Relaxed structures: P3121 Te(10-10) on P-62m CaP(10-10)

5 cells of Te(10-10) on 3 of CaP(10-10), with [0001] along [0001]; the film is strained by +2.4% and −4.1% in the plane and +2.2% along its normal. The learned potential PET-MAD placed the film on the substrate, for up to three pairs of terminations. DFT then relaxed up to 6 Å on each side of the interface, with the rest of the substrate held and the rest of the film rigid, and the same atoms of each slab alone.

The strained slab of P3121 Te(10-10) alone (Te90), relaxed in r2SCAN+rVV10:
90
Lattice="5.7042 0 0 0 22.8779 0 0 0 35.84" pbc="T T F"
Te 2.047 2.504 6.959
Te 2.047 7.08 6.959
Te 2.047 11.655 6.959
Te 2.047 16.231 6.959
Te 2.047 20.806 6.959
Te 0.105 0.769 7.936
Te 0.105 5.345 7.936
Te 0.105 9.92 7.936
Te 0.105 14.496 7.936
Te 0.105 19.071 7.936
Te 3.914 2.567 9.027
Te 3.914 7.142 9.027
Te 3.914 11.718 9.027
Te 3.914 16.294 9.027
Te 3.914 20.869 9.027
Te 1.951 0.289 10.948
Te 1.951 4.864 10.948
Te 1.951 9.44 10.948
Te 1.951 14.015 10.948
Te 1.951 18.591 10.948
Te 0.032 3.064 11.993
Te 0.032 7.639 11.993
Te 0.032 12.215 11.993
Te 0.032 16.79 11.993
Te 0.032 21.366 11.993
Te 3.842 0.306 13.051
Te 3.842 4.881 13.051
Te 3.842 9.457 13.051
Te 3.842 14.032 13.051
Te 3.842 18.608 13.051
Te 1.939 2.598 14.887
Te 1.939 7.173 14.887
Te 1.939 11.749 14.887
Te 1.939 16.324 14.887
Te 1.939 20.9 14.887
Te 0.032 0.776 15.947
Te 0.032 5.351 15.947
Te 0.032 9.927 15.947
Te 0.032 14.503 15.947
Te 0.032 19.078 15.947
Te 3.842 2.593 17.004
Te 3.842 7.169 17.004
Te 3.842 11.744 17.004
Te 3.842 16.32 17.004
Te 3.842 20.896 17.004
Te 1.939 0.31 18.84
Te 1.939 4.885 18.84
Te 1.939 9.461 18.84
Te 1.939 14.037 18.84
Te 1.939 18.612 18.84
Te 0.032 3.064 19.9
Te 0.032 7.639 19.9
Te 0.032 12.215 19.9
Te 0.032 16.79 19.9
Te 0.032 21.366 19.9
Te 3.842 0.306 20.957
Te 3.842 4.881 20.957
Te 3.842 9.457 20.957
Te 3.842 14.032 20.957
Te 3.842 18.608 20.957
Te 1.939 2.598 22.794
Te 1.939 7.173 22.794
Te 1.939 11.749 22.794
Te 1.939 16.324 22.794
Te 1.939 20.9 22.794
Te 0.032 0.776 23.853
Te 0.032 5.351 23.853
Te 0.032 9.927 23.853
Te 0.032 14.503 23.853
Te 0.032 19.078 23.853
Te 3.825 2.586 24.897
Te 3.825 7.162 24.897
Te 3.825 11.738 24.897
Te 3.825 16.313 24.897
Te 3.825 20.889 24.897
Te 1.839 0.294 26.823
Te 1.839 4.869 26.823
Te 1.839 9.445 26.823
Te 1.839 14.02 26.823
Te 1.839 18.596 26.823
Te 5.651 3.08 27.971
Te 5.651 7.656 27.971
Te 5.651 12.232 27.971
Te 5.651 16.807 27.971
Te 5.651 21.383 27.971
Te 3.703 0.228 28.918
Te 3.703 4.804 28.918
Te 3.703 9.379 28.918
Te 3.703 13.955 28.918
Te 3.703 18.53 28.918
